Relaxed structures from a DFT study of an interstitial O2 molecule in amorphous In-Zn oxide (In:Zn = 5:1)

They can include metastable forms and reference structures, such as a clean host or a free molecule. Learned potentials proposed many of the starting structures, and made any amorphous part.

A periodic cell (In60O104Zn12, charge -2), relaxed in HSE06:
176
Lattice="13.2524 0 0 0 13.2524 0 0 0 13.2524" pbc="T T T"
O 12.224 5.275 0.013
In 10.757 6.781 0.02
In 6.693 9.717 0.064
In 7.638 6.609 0.246
O 1.716 6.855 0.212
O 4.643 9.826 0.325
O 6.087 5.047 0.479
Zn 4.221 11.655 0.455
O 11.134 2.716 0.555
O 6.052 12.803 0.691
O 2.094 3.999 0.782
In 10.014 11.395 0.776
O 8.823 13.199 0.934
O 4.969 5.838 0.971
O 1.496 9.329 1.34
O 11.664 10.231 1.419
O 8.176 10.52 1.421
O 3.092 12.885 1.39
O 6.817 8.114 1.544
In 4.768 1.027 1.634
In 1.604 2.223 1.743
In 2.576 5.732 1.794
In 0.029 7.87 1.756
In 12.95 11.929 1.812
In 10.122 1.36 1.857
In 12.403 4.588 1.958
O 8.448 5.771 1.957
O 11.233 7.32 1.964
In 7.267 3.959 2.08
O 11.048 12.731 2.194
O 3.53 7.669 2.254
In 7.233 12.15 2.421
O 0.594 0.519 2.532
O 8.901 2.853 2.563
O 5.997 2.408 2.67
O 0.581 6.05 2.672
In 5.442 6.974 2.776
O 3.252 1.808 2.945
Zn 7.793 9.064 2.948
Zn 11.019 9.253 2.929
O 0.293 3.233 3.033
In 2.321 9.414 3.295
O 11.022 4.786 3.391
In 9.85 6.488 3.436
O 0.917 11.271 3.369
In 2.457 12.845 3.366
O 5.585 13.044 3.485
O 2.981 4.776 3.585
O 5.992 4.987 3.633
O 8.41 13.227 3.72
O 9.413 8.495 3.831
O 13.01 8.834 3.817
O 3.531 11.028 3.778
O 10.984 1.606 3.868
In 4.439 3.385 3.875
O 6.859 10.533 3.975
In 13.039 1.425 4.277
In 9.846 3.36 4.34
Zn 1.14 4.589 4.298
O 6.639 7.62 4.332
O 10.83 10.688 4.348
In 10.324 12.8 4.389
In 6.873 1.201 4.535
In 12.842 10.856 4.94
In 5.189 11.442 4.933
O 8.858 5.468 5.035
O 1.8 0.654 5.132
O 2.277 8.399 5.114
O 12.32 12.937 5.35
O 5.254 2.187 5.385
O 8.34 2.377 5.428
O 11.286 7.206 5.364
In 0.224 7.577 5.449
In 6.844 5.813 5.466
Zn 6.95 9.137 5.469
O 0.267 2.926 5.687
O 1.099 5.76 5.852
In 10.393 9.14 5.854
O 3.339 3.818 6.239
O 10.619 3.885 6.263
O 5.2 9.489 6.346
O 1.152 10.632 6.301
O 6.33 12.729 6.295
O 4.973 6.074 6.419
O 9.674 12.788 6.386
In 2.028 2.337 6.614
O 8.484 9.765 6.62
O 3.728 11.765 6.579
In 10.123 5.918 6.675
In 2.952 5.955 6.735
In 3.033 9.61 6.7
In 1.758 12.549 6.695
O 11.68 10.546 6.9
In 8.05 11.839 7.031
In 5.17 3.365 7.081
O 7.003 4.24 7.184
O 7.493 7.039 7.198
In 8.894 2.991 7.295
In 12.27 3.28 7.332
In 11.453 12.831 7.442
O 0.125 8.213 7.506
In 4.762 0.026 7.706
In 5.462 7.784 7.672
O 2.698 0.795 7.846
O 10.429 7.708 7.786
O 3.303 7.844 7.878
O 11.237 1.651 8.005
O 0.2 12.64 8.127
In 0.039 10.239 8.22
O 5.385 1.86 8.449
O 0.807 2.754 8.409
O 9.38 4.811 8.425
O 12.417 5.09 8.428
In 8.572 8.453 8.426
O 2.857 5.119 8.686
O 8.611 1.708 8.804
In 12.275 7.146 8.841
O 2.084 10.104 8.796
In 7.276 5.454 8.93
O 7.639 11.846 9.004
O 6.646 8.983 9.074
In 1.018 4.664 9.344
O 5.516 6.474 9.37
In 1.056 0.948 9.5
O 10.813 12.478 9.479
Zn 6.971 2.136 9.599
O 4.599 12.406 9.605
In 2.475 8.259 9.855
In 6.07 10.839 9.922
In 10.344 1.392 9.956
O 8.528 6.816 9.963
O 0.866 6.841 10.055
O 9.451 9.561 10.058
Zn 4.018 5.569 10.19
O 12.567 10.075 10.212
O 4.408 9.688 10.338
O 7.073 3.962 10.39
In 9.951 5.289 10.417
In 2.852 11.134 10.508
In 9.095 11.659 10.542
O 2.611 1.761 10.645
O 11.394 6.84 10.748
Zn 5.405 7.97 10.701
O 1.178 12.465 10.665
O 12.402 1.115 10.802
In 12.352 12.123 10.989
In 4.327 0.745 11.111
O 10.594 3.344 11.077
O 6.269 1.334 11.233
Zn 8.359 8.334 11.16
O 3.627 7.246 11.307
O 9.106 0.362 11.353
O 0.695 4.182 11.352
O 4.17 4.189 11.416
In 11.118 9.126 11.378
O 2.018 9.495 11.697
O 7.272 10.925 11.678
In 0.344 6.326 12.017
O 10.661 11.185 12.048
In 5.938 3.429 12.114
O 6.741 7.934 12.119
O 3.433 12.393 12.084
In 12.483 2.748 12.152
In 2.581 3.169 12.209
O 9.246 5.464 12.508
Zn 1.645 13.134 12.625
In 7.563 0.64 12.712
O 9.57 8.362 12.714
Zn 9.496 3.49 12.837
O 12.596 8.194 12.792
Zn 0.525 9.899 12.845
O 0.993 1.722 13.025
O 4.368 2.022 13.031
O 0.164 11.832 13.038
O 7.682 2.812 13.242
In 3.153 8.385 13.185

A periodic cell (In60O102Zn12), relaxed in r2SCAN:
174
Lattice="13.2524 0 0 0 13.2524 0 0 0 13.2524" pbc="T T T"
O 4.314 2.309 0.121
O 12.145 5.371 0.055
In 10.739 6.912 0.146
In 6.639 9.677 0.115
O 1.602 6.844 0.239
In 7.543 6.454 0.312
O 4.604 9.851 0.335
Zn 4.179 11.687 0.397
O 6.282 4.814 0.548
O 11.419 2.705 0.702
In 9.983 11.274 0.746
O 1.752 4.007 0.773
O 5.939 12.705 0.783
O 8.714 13.017 0.834
O 8.641 2.816 1.212
O 3.013 12.935 1.321
O 11.696 10.244 1.433
O 1.593 9.247 1.461
O 8.131 10.431 1.462
O 6.772 8.035 1.605
In 4.793 1.041 1.728
In 9.972 1.294 1.727
In 0.058 7.806 1.746
In 1.645 2.181 1.765
In 2.439 5.636 1.815
O 3.863 7.156 1.774
In 12.895 12.011 1.769
In 12.442 4.417 1.883
O 11.233 7.43 2.087
O 8.345 5.8 2.171
O 10.958 12.73 2.165
In 7.211 3.984 2.257
In 7.217 12.123 2.448
O 0.543 0.547 2.521
O 0.506 6.002 2.77
In 5.523 6.872 2.896
Zn 11.004 9.292 2.946
O 6.05 2.371 2.952
Zn 7.792 9.026 2.961
O 3.255 1.751 3.066
O 0.331 3.199 3.107
O 10.845 4.682 3.145
O 0.799 11.373 3.407
In 2.428 12.873 3.364
In 9.881 6.502 3.519
In 2.002 9.58 3.512
O 5.54 13.013 3.524
O 8.386 0.156 3.586
O 2.949 4.702 3.588
O 10.835 1.683 3.721
O 5.907 4.931 3.78
O 3.456 11.039 3.765
O 9.38 8.508 3.905
O 13.076 8.882 3.888
O 6.875 10.51 4.017
In 4.366 3.296 4.146
In 12.949 1.464 4.248
Zn 1.106 4.565 4.346
O 10.762 10.708 4.347
In 10.24 12.833 4.337
In 9.888 3.42 4.416
O 6.618 7.54 4.489
In 6.801 1.135 4.689
In 5.151 11.38 4.918
In 12.748 10.951 5.001
O 1.708 0.645 5.143
O 8.866 5.41 5.078
O 2.344 8.303 5.161
O 12.189 13.03 5.324
O 8.287 2.492 5.35
O 11.256 7.133 5.36
In 0.199 7.535 5.467
Zn 6.969 9.112 5.506
In 6.863 5.7 5.602
O 0.163 2.934 5.707
O 5.176 1.979 5.808
O 1.052 5.711 5.922
In 10.384 9.108 5.867
O 3.312 3.791 6.119
O 1.17 10.622 6.245
O 6.412 12.712 6.232
O 10.61 3.904 6.311
O 5.223 9.434 6.414
O 9.61 12.885 6.355
O 3.782 11.773 6.545
In 1.963 2.321 6.563
O 4.993 5.911 6.578
In 2.935 5.99 6.704
O 8.482 9.705 6.667
In 1.822 12.531 6.708
In 10.046 5.916 6.788
In 3.06 9.58 6.764
O 11.648 10.581 6.903
In 8.082 11.775 7.018
In 8.89 2.904 7.331
O 6.967 4.126 7.346
O 7.583 6.921 7.296
In 12.25 3.308 7.407
In 4.98 3.505 7.398
In 11.418 12.895 7.429
In 4.828 0.219 7.495
O 0.148 8.235 7.494
In 5.505 7.718 7.734
O 2.737 0.829 7.829
O 10.474 7.719 7.817
O 3.332 7.783 7.938
O 11.101 1.71 8.017
O 0.2 12.661 8.083
In 0.056 10.271 8.199
O 0.804 2.739 8.397
O 9.406 4.716 8.535
O 12.452 5.076 8.53
In 8.603 8.415 8.501
O 3.027 4.917 8.605
O 5.282 1.917 8.782
O 2.126 10.122 8.777
O 8.526 1.662 8.871
In 12.347 7.144 8.855
O 7.708 11.79 8.998
In 7.336 5.373 9.08
O 6.672 8.938 9.139
In 1.131 4.622 9.353
O 5.575 6.431 9.45
O 4.672 12.412 9.381
In 1.066 0.944 9.486
O 10.873 12.489 9.458
Zn 7.025 2.186 9.835
In 2.509 8.296 9.919
In 6.078 10.853 9.854
In 10.31 1.394 10.016
O 0.975 6.788 10.03
O 8.619 6.774 10.048
O 9.469 9.52 10.119
Zn 4.01 5.592 10.192
O 12.63 10.077 10.187
O 4.438 9.694 10.344
In 10.058 5.255 10.515
In 2.914 11.166 10.513
In 9.212 11.613 10.464
O 2.603 1.854 10.595
In 4.373 0.848 10.653
O 7.09 3.965 10.66
Zn 5.458 7.978 10.737
O 1.25 12.476 10.658
O 12.409 1.097 10.778
O 11.491 6.851 10.788
In 12.437 12.122 11.012
O 10.594 3.312 11.243
O 9.04 0.291 11.314
O 3.684 7.241 11.346
Zn 8.46 8.242 11.278
O 0.672 4.173 11.35
In 11.209 9.144 11.39
O 6.218 1.409 11.492
O 4.05 4.248 11.457
O 2.069 9.518 11.744
O 7.188 11.12 11.753
In 0.272 6.31 11.987
O 10.732 11.208 12.03
O 3.623 12.541 11.956
In 12.563 2.677 12.165
O 6.787 7.928 12.167
In 2.534 3.145 12.263
In 5.767 3.493 12.28
In 7.361 13.202 12.502
O 9.294 5.534 12.624
Zn 1.815 13.107 12.677
O 12.626 8.254 12.829
O 9.65 8.539 12.785
Zn 0.599 9.893 12.935
O 1.069 1.647 13.014
O 0.262 11.824 13.039
Zn 9.786 3.686 13.147
In 3.181 8.308 13.24
